Relaxed point defects in MgCdZn2Te4 (I-4)

Each is one defect in a periodic cell, named by the atoms that it adds and removes. Nearby atoms may have rearranged, and its site needn't be the most stable one. Unless it was free, the lattice is the bulk crystal's, which may come from another functional.

Te in place of one Zn atom (Cd16Mg16Te65Zn31, charge +2), relaxed in r2SCAN:
128
Lattice="0 -12.6775 -12.5111 -12.6775 0 -12.5111 12.6775 0 -12.5111" pbc="T T T"
Te -1.598 -11.238 -32.854
Te 1.598 -11.237 -29.912
Te -1.595 -7.787 -29.926
Te -4.917 -11.072 -29.731
Te 0 -9.512 -28.165
Te -7.913 -10.957 -26.567
Te 4.796 -10.964 -26.559
Te -4.79 -8.062 -26.562
Te -1.558 -4.607 -26.564
Te -1.746 -11.132 -26.385
Te 1.749 -7.898 -26.383
Mg -6.361 -12.673 -25.026
Zn 9.512 -9.517 -25.024
Zn 3.274 -9.597 -24.913
Zn -3.271 -9.429 -24.915
Mg -0.069 -6.264 -24.926
Te -10.95 -11.122 -23.49
Te 8.065 -11.119 -23.476
Te -8.063 -7.904 -23.476
Te 4.641 -7.89 -23.451
Te -4.616 -4.776 -23.471
Te 1.741 -4.769 -23.459
Te -1.719 -1.567 -23.481
Te -4.643 -11.13 -23.448
Te 1.727 -11.115 -23.441
Te -1.73 -7.907 -23.44
Zn -9.51 -12.674 -21.915
Zn -3.165 -12.676 -21.869
Cd -6.348 -9.482 -21.888
Cd -0.003 -9.512 -21.855
Cd 6.347 -9.54 -21.892
Zn -3.186 -6.318 -21.867
Zn 3.165 -6.347 -21.869
Cd -0.027 -3.186 -21.913
Te -7.932 -11.247 -20.325
Te -1.608 -11.233 -20.295
Te 4.731 -11.228 -20.304
Te -11.073 -7.788 -20.346
Te -4.733 -7.792 -20.302
Te 1.606 -7.791 -20.299
Te 7.928 -7.772 -20.33
Te -7.937 -4.889 -20.312
Te -1.6 -4.891 -20.304
Te 4.739 -4.893 -20.316
Te -4.739 -1.454 -20.313
Te 1.622 -1.48 -20.337
Mg 9.414 -9.589 -18.867
Mg -9.415 -9.43 -18.858
Zn -0.083 -0.118 -18.881
Zn -6.318 -12.674 -18.767
Zn 0.005 -12.675 -18.758
Mg -3.167 -9.506 -18.753
Mg 3.162 -9.519 -18.755
Zn -0.006 -6.351 -18.762
Zn -6.321 -6.322 -18.776
Zn 6.318 -6.349 -18.768
Mg -3.191 -3.188 -18.78
Mg 3.166 -3.2 -18.762
Te -4.891 -11.076 -17.215
Te 1.44 -11.073 -17.214
Te -7.759 -7.946 -17.214
Te -1.442 -7.95 -17.216
Te 4.887 -7.947 -17.22
Te -11.232 -4.717 -17.221
Te -4.893 -4.736 -17.211
Te 1.444 -4.745 -17.22
Te 7.766 -4.717 -17.246
Te -7.783 -1.607 -17.213
Te -1.444 -1.63 -17.222
Te 4.917 -1.634 -17.245
Cd -3.164 -6.346 -15.653
Cd -9.407 -6.236 -15.718
Cd -3.268 -0.104 -15.728
Cd -3.162 -12.675 -15.637
Zn -6.304 -9.509 -15.629
Zn -0.001 -9.51 -15.632
Zn 6.304 -9.51 -15.635
Cd 3.165 -6.346 -15.638
Cd 9.416 -6.251 -15.566
Zn -6.337 -3.171 -15.643
Zn -0.002 -3.212 -15.637
Zn 6.345 -3.174 -15.618
Cd 3.275 -0.105 -15.559
Te -1.567 -10.956 -14.054
Te -4.764 -8.062 -14.051
Te 1.567 -8.064 -14.056
Te -1.567 -4.626 -14.052
Te 4.769 -4.619 -14.058
Te -11.109 -1.72 -14.053
Te 1.563 -1.746 -14.057
Te 7.912 -1.726 -14.058
Te -7.88 -4.599 -14.024
Te -4.795 -1.74 -14.03
Zn 3.168 -9.504 -12.517
Mg -6.312 -6.344 -12.509
Mg 0.007 -6.346 -12.517
Mg 6.323 -6.32 -12.493
Zn -9.514 -3.155 -12.509
Zn -3.163 -3.183 -12.514
Zn 3.185 -3.183 -12.497
Zn 9.497 -3.165 -12.5
Mg 6.358 -0.027 -12.491
Mg 0.073 -0.087 -12.42
Te -1.725 -7.902 -10.974
Te -4.61 -4.772 -10.962
Te 1.723 -4.779 -10.97
Te -8.063 -1.566 -10.962
Te 4.617 -1.569 -10.958
Te -1.739 -1.574 -10.948
Cd 0.002 -9.514 -9.438
Zn -3.166 -6.345 -9.404
Zn 3.19 -6.318 -9.401
Cd -6.337 -3.17 -9.392
Cd 0.03 -3.157 -9.404
Cd 6.34 -3.172 -9.39
Zn 3.186 -0.024 -9.357
Zn 9.49 -0.027 -9.401
Te -1.617 -4.863 -7.828
Te -4.736 -1.451 -7.8
Te 1.601 -1.452 -7.792
Zn 0.089 -6.231 -6.374
Mg 3.191 -3.156 -6.269
Zn 6.321 -0.021 -6.27
Mg -3.161 -3.148 -6.25
Te -1.442 -1.602 -4.705
Zn 0.003 -3.141 -3.124
Cd 3.164 0.001 -3.142
Mg -0.006 0.001 -0.008

One interstitial Cd atom (Cd17Mg16Te64Zn32, charge +2), relaxed in r2SCAN:
129
Lattice="0 -12.6775 -12.5111 -12.6775 0 -12.5111 12.6775 0 -12.5111" pbc="T T T"
Zn -3.151 -12.655 -34.395
Te -1.595 -11.229 -32.815
Mg -3.16 -9.512 -31.275
Mg 3.163 -9.514 -31.274
Zn 0.003 -6.347 -31.276
Te -4.869 -11.076 -29.721
Te 1.433 -11.065 -29.732
Te -1.433 -7.957 -29.734
Cd 3.154 -12.662 -28.176
Cd -3.151 -6.361 -28.176
Zn -6.327 -9.552 -28.131
Zn 0 -9.51 -28.135
Cd 3.17 -6.334 -28.133
Te -7.9 -10.972 -26.554
Te -1.557 -10.962 -26.552
Te 4.74 -10.925 -26.588
Te -4.739 -8.093 -26.584
Te 1.558 -8.056 -26.555
Te -1.547 -4.645 -26.581
Mg 6.341 -12.532 -25.038
Zn -9.502 -9.55 -25.007
Zn -3.167 -9.542 -25.008
Zn 3.166 -9.479 -25.011
Mg -6.341 -6.486 -25.034
Mg 0.022 -6.336 -25.001
Mg 6.338 -6.33 -25.006
Zn -3.048 -3.174 -25.031
Mg 0.025 -0.017 -25.01
Te -10.956 -11.126 -23.46
Te -4.613 -11.128 -23.467
Te 1.719 -11.111 -23.475
Te 8.077 -11.094 -23.453
Te -8.077 -7.927 -23.452
Te -1.716 -7.911 -23.473
Te 4.61 -7.896 -23.466
Te 1.734 -4.778 -23.466
Te -1.717 -1.563 -23.454
Te -4.564 -4.849 -23.44
Cd -6.341 -9.546 -21.902
Cd 0.003 -9.511 -21.863
Cd 6.341 -9.476 -21.903
Zn -9.522 -6.362 -21.882
Zn 3.169 -6.339 -21.882
Cd 0.028 -3.177 -21.9
Zn 3.17 -0.016 -21.886
Zn 3.041 -12.513 -21.712
Zn -3.029 -6.514 -21.704
Cd -6.333 -3.171 -21.698
Te -7.953 -11.231 -20.306
Te -1.604 -11.232 -20.299
Te 4.772 -11.205 -20.274
Te -11.077 -7.795 -20.306
Te -4.77 -7.817 -20.274
Te 1.608 -7.793 -20.296
Te 7.955 -7.794 -20.306
Te -7.972 -4.92 -20.276
Te -1.587 -4.871 -20.278
Te 4.74 -4.895 -20.314
Te 1.599 -1.454 -20.303
Te -4.697 -1.42 -20.274
Zn -0.004 -12.671 -18.752
Zn 6.344 -6.343 -18.796
Mg 3.176 -3.177 -18.791
Zn 0.004 -0.005 -18.762
Mg -3.155 -9.513 -18.748
Mg 3.159 -9.512 -18.745
Zn 0.013 -6.353 -18.748
Zn -6.342 -6.339 -18.718
Mg -9.504 -3.167 -18.717
Mg -3.168 -3.176 -18.715
Zn -6.33 -0.003 -18.718
Te -4.93 -11.054 -17.228
Te 1.444 -11.079 -17.203
Te 4.936 -7.972 -17.226
Te -7.802 -7.946 -17.214
Te -1.444 -7.943 -17.204
Te 7.805 -4.753 -17.238
Te -11.234 -4.743 -17.211
Te -4.896 -4.735 -17.197
Te 1.442 -4.706 -17.216
Te -7.778 -1.607 -17.199
Te -1.44 -1.603 -17.209
Te 4.875 -1.593 -17.237
Cd -3.004 -12.492 -15.813
Cd 3.012 -6.537 -15.803
Zn 6.342 -3.172 -15.757
Zn -6.343 -9.47 -15.624
Zn 0 -9.51 -15.629
Cd -3.17 -6.339 -15.633
Zn -12.643 -3.172 -15.62
Zn -6.337 -3.171 -15.611
Zn -0.029 -3.173 -15.619
Cd -9.504 -0.004 -15.634
Cd -3.163 -0.011 -15.62
Te 4.725 -4.681 -14.121
Te 1.548 -1.698 -14.066
Te 7.955 -1.66 -14.123
Te -1.543 -10.941 -14.006
Te 1.542 -8.085 -14
Te -4.777 -8.048 -14.044
Te -7.904 -4.621 -14.042
Te -1.573 -4.621 -14.045
Te -11.1 -1.723 -14.047
Te -4.77 -1.723 -14.043
Zn -3.177 -9.479 -12.503
Mg -0.025 -6.33 -12.495
Zn -9.5 -3.172 -12.504
Zn -3.176 -3.173 -12.504
Zn 3.051 -3.17 -12.518
Mg -6.34 -0.016 -12.497
Mg -0.024 -0.007 -12.487
Cd 6.343 -3.171 -12.356
Te -1.724 -7.904 -10.951
Te -4.61 -4.777 -10.956
Te -8.067 -1.569 -10.955
Te -1.734 -1.568 -10.953
Te 1.718 -4.78 -10.943
Te 4.57 -1.496 -10.931
Cd 0.001 -9.511 -9.391
Zn -3.17 -6.334 -9.379
Cd -6.338 -3.174 -9.398
Cd -0.027 -3.169 -9.389
Zn -3.169 -0.006 -9.372
Te -1.595 -4.898 -7.797
Te -4.739 -1.452 -7.803
Te 1.594 -1.472 -7.773
Mg -3.173 -3.174 -6.287
Zn -6.342 -0.006 -6.285
Te -1.437 -1.646 -4.714

One Zn vacancy (Cd16Mg16Te64Zn31, charge -2), relaxed in r2SCAN:
127
Lattice="0 -12.6775 -12.5111 -12.6775 0 -12.5111 12.6775 0 -12.5111" pbc="T T T"
Zn -3.148 -12.657 -34.383
Cd -0.002 -9.51 -34.364
Te -1.599 -11.237 -32.796
Zn -6.317 -12.653 -31.264
Zn 0.106 -12.633 -31.224
Mg 3.084 -9.582 -31.207
Mg -3.094 -9.435 -31.217
Te -4.861 -11.068 -29.73
Te 1.326 -10.987 -29.652
Te -1.329 -8.045 -29.658
Cd 3.094 -12.594 -28.259
Cd -3.087 -6.436 -28.257
Cd -3.091 -12.605 -28.065
Zn -6.3 -9.507 -28.148
Zn 6.296 -9.51 -28.149
Cd 3.084 -6.408 -28.065
Zn -0.004 -3.214 -28.145
Te -7.903 -10.958 -26.572
Te 4.751 -10.959 -26.567
Te -1.496 -10.856 -26.638
Te 1.488 -8.166 -26.648
Te -4.753 -8.062 -26.565
Te -1.567 -4.66 -26.57
Mg -0.078 -12.603 -25.088
Zn -3.127 -9.613 -25.072
Zn 3.118 -9.407 -25.081
Mg 0.073 -6.423 -25.091
Mg 6.324 -12.66 -25.041
Zn -9.507 -9.514 -25.021
Mg -6.326 -6.361 -25.041
Zn -3.151 -3.197 -25.041
Zn 3.172 -3.182 -25.024
Mg 0.002 -0.009 -25.011
Te -10.958 -11.114 -23.468
Te -4.637 -11.127 -23.462
Te 1.726 -11.11 -23.506
Te 8.064 -11.12 -23.478
Te -8.067 -7.9 -23.476
Te -1.731 -7.909 -23.502
Te 4.626 -7.894 -23.47
Te -4.616 -4.785 -23.479
Te 1.719 -4.792 -23.49
Te -1.731 -1.571 -23.473
Zn 3.151 -12.655 -21.915
Cd -6.352 -9.523 -21.894
Cd -0.001 -9.51 -21.948
Cd 6.345 -9.495 -21.902
Zn -9.532 -6.362 -21.871
Zn -3.154 -6.363 -21.91
Zn 3.175 -6.335 -21.9
Zn 9.501 -6.331 -21.888
Cd 0.013 -3.183 -21.911
Zn 3.172 -0.009 -21.883
Te -7.962 -11.224 -20.296
Te -1.603 -11.226 -20.317
Te 4.738 -11.229 -20.315
Te -11.082 -7.783 -20.284
Te -4.743 -7.785 -20.312
Te 1.597 -7.789 -20.318
Te 7.954 -7.793 -20.303
Te -7.951 -4.89 -20.307
Te -1.612 -4.889 -20.311
Te 4.738 -4.887 -20.306
Te 1.61 -1.471 -20.319
Te -4.732 -1.448 -20.307
Mg -3.18 -9.513 -18.773
Mg 3.174 -9.502 -18.774
Zn -6.366 -6.363 -18.752
Zn 0.003 -6.329 -18.771
Zn 6.356 -6.334 -18.765
Mg 3.179 -3.163 -18.758
Mg 9.493 -3.183 -18.758
Zn 6.32 -0.006 -18.766
Zn 12.565 -6.393 -18.715
Mg -9.532 -3.183 -18.748
Mg -3.153 -3.153 -18.745
Te -4.902 -11.07 -17.221
Te 1.447 -11.072 -17.222
Te -7.821 -7.947 -17.217
Te -1.452 -7.945 -17.223
Te 4.898 -7.948 -17.221
Te -11.239 -4.754 -17.225
Te -4.899 -4.733 -17.228
Te 1.444 -4.726 -17.211
Te 7.793 -4.747 -17.2
Te -7.785 -1.605 -17.23
Te -1.446 -1.587 -17.22
Te 4.888 -1.602 -17.202
Cd 3.178 -6.334 -15.653
Zn -0.003 -9.508 -15.636
Cd -3.177 -6.331 -15.641
Zn -6.342 -3.168 -15.635
Zn 6.343 -3.172 -15.642
Zn -0.002 -3.126 -15.632
Cd -9.505 -0.009 -15.64
Te -1.568 -10.965 -14.054
Te -4.779 -8.059 -14.061
Te 1.563 -8.052 -14.055
Te -7.915 -4.62 -14.073
Te -1.567 -4.615 -14.057
Te -11.117 -1.726 -14.056
Te -4.769 -1.718 -14.071
Te 1.566 -1.684 -14.057
Te 4.773 -4.619 -14.05
Te 7.906 -1.722 -14.049
Zn -3.173 -9.503 -12.509
Mg -6.355 -6.331 -12.522
Mg -0.008 -6.332 -12.503
Zn -3.177 -3.159 -12.514
Zn 3.15 -3.15 -12.53
Mg -6.332 -0.01 -12.517
Te -1.722 -7.905 -10.956
Te -4.624 -4.778 -10.974
Te 1.727 -4.774 -10.963
Te -8.061 -1.565 -10.968
Te -1.724 -1.553 -10.976
Te 4.613 -1.559 -10.969
Cd -6.34 -3.172 -9.392
Cd -0.014 -3.163 -9.399
Cd 6.338 -3.171 -9.391
Zn -3.178 -0.01 -9.384
Te -1.616 -4.873 -7.809
Te -4.742 -1.457 -7.793
Te 1.605 -1.447 -7.803
Zn -0.009 -0.01 -6.26
Te -1.45 -1.616 -4.704
Cd -3.18 -0.006 -3.144

One Cd vacancy (Cd15Mg16Te64Zn32, charge -2), relaxed in r2SCAN:
127
Lattice="0 -12.6775 -12.5111 -12.6775 0 -12.5111 12.6775 0 -12.5111" pbc="T T T"
Zn -3.104 -12.603 -34.319
Te -1.474 -11.116 -32.969
Zn -0.107 -12.618 -31.363
Mg -3.086 -9.581 -31.372
Zn -6.326 -12.669 -31.275
Te 1.429 -11.066 -29.767
Te -4.875 -11.049 -29.751
Te -1.434 -7.948 -29.768
Cd 3.144 -12.655 -28.187
Zn -0.001 -9.506 -28.185
Zn -6.335 -9.518 -28.149
Te -7.907 -10.952 -26.563
Te -1.571 -10.956 -26.579
Te 4.766 -10.96 -26.569
Te 1.566 -8.056 -26.576
Te -4.773 -8.048 -26.568
Te -1.572 -4.612 -26.573
Mg 6.348 -12.658 -25.003
Zn -3.175 -9.51 -25.029
Zn 3.171 -9.501 -25.027
Mg -6.354 -6.348 -25.003
Mg 0.002 -6.33 -25.033
Mg -12.609 -12.589 -24.93
Zn -9.575 -9.611 -24.94
Te -4.625 -11.111 -23.475
Te 1.718 -11.116 -23.479
Te 8.075 -11.115 -23.476
Te -8.082 -7.897 -23.48
Te -1.724 -7.895 -23.479
Te 4.619 -7.9 -23.471
Te -4.617 -4.769 -23.478
Te 1.716 -4.767 -23.477
Te -1.729 -1.536 -23.477
Te -11.089 -10.964 -23.331
Zn -9.594 -12.597 -21.985
Cd -6.383 -9.506 -21.905
Cd -0.002 -9.505 -21.902
Cd 6.38 -9.503 -21.9
Zn -3.175 -6.329 -21.888
Zn 3.17 -6.327 -21.895
Cd -6.342 -3.168 -21.879
Cd -0.002 -3.124 -21.904
Zn -9.579 -6.411 -21.812
Te -11.21 -7.898 -20.462
Te -7.973 -11.225 -20.318
Te -1.612 -11.219 -20.308
Te 4.737 -11.216 -20.31
Te -4.746 -7.788 -20.315
Te 1.601 -7.785 -20.308
Te 7.968 -7.784 -20.313
Te -7.952 -4.891 -20.313
Te -1.605 -4.875 -20.313
Te 4.736 -4.885 -20.308
Te -4.736 -1.442 -20.311
Te 1.601 -1.43 -20.312
Mg -9.599 -9.434 -18.864
Zn -12.58 -6.399 -18.858
Zn -6.363 -12.655 -18.786
Zn -0.002 -12.675 -18.76
Mg -3.181 -9.496 -18.755
Mg 3.17 -9.508 -18.754
Zn 6.36 -6.355 -18.784
Zn -6.36 -6.339 -18.766
Zn -0.008 -6.327 -18.761
Mg -9.507 -3.173 -18.764
Mg -3.182 -3.159 -18.761
Mg 3.151 -3.151 -18.785
Te -4.9 -11.071 -17.216
Te 1.442 -11.069 -17.208
Te -7.811 -7.963 -17.244
Te -1.448 -7.94 -17.21
Te 4.895 -7.938 -17.215
Te -11.238 -4.727 -17.23
Te -4.898 -4.737 -17.216
Te 1.448 -4.728 -17.216
Te 7.787 -4.727 -17.225
Te -7.788 -1.599 -17.219
Te -1.447 -1.61 -17.225
Te 4.889 -1.605 -17.225
Cd 9.531 -6.356 -15.676
Cd -9.51 -6.334 -15.672
Cd -3.175 -0.002 -15.67
Cd -3.15 -12.651 -15.619
Zn -6.351 -9.493 -15.64
Zn -0.006 -9.506 -15.596
Cd 3.145 -6.36 -15.618
Cd -3.176 -6.334 -15.623
Zn -12.663 -3.163 -15.636
Zn -6.344 -3.167 -15.638
Zn -0.02 -3.174 -15.63
Zn 6.337 -3.168 -15.638
Cd -9.508 -0.002 -15.624
Te -7.914 -4.618 -14.061
Te 4.772 -4.618 -14.054
Te -4.774 -1.716 -14.059
Te 1.567 -1.721 -14.061
Te 7.898 -1.712 -14.054
Te -1.569 -10.939 -14.018
Te -4.781 -8.058 -14.05
Te 1.559 -8.067 -14.019
Te -1.554 -4.639 -14.032
Te -11.133 -1.695 -14.035
Mg -6.332 -6.327 -12.512
Zn -9.511 -3.152 -12.517
Zn -3.172 -3.179 -12.517
Zn 3.155 -3.183 -12.498
Zn 9.521 -3.143 -12.5
Mg -6.354 -0.003 -12.515
Mg -0.008 -0.003 -12.525
Zn -3.113 -9.398 -12.425
Mg -0.074 -6.419 -12.413
Te -4.608 -4.778 -10.962
Te 1.727 -4.794 -10.965
Te -8.075 -1.554 -10.962
Te -1.719 -1.564 -10.966
Te 4.614 -1.56 -10.964
Te -1.597 -8.046 -10.818
Zn -3.089 -6.41 -9.471
Cd -6.342 -3.167 -9.414
Cd 0 -3.206 -9.393
Zn -3.174 -0.003 -9.387
Zn 3.171 0.001 -9.375
Te -1.608 -4.898 -7.802
Te 1.595 -1.45 -7.802
Te -4.742 -1.445 -7.801
Mg -3.158 -3.176 -6.276
Te -1.453 -1.603 -4.707
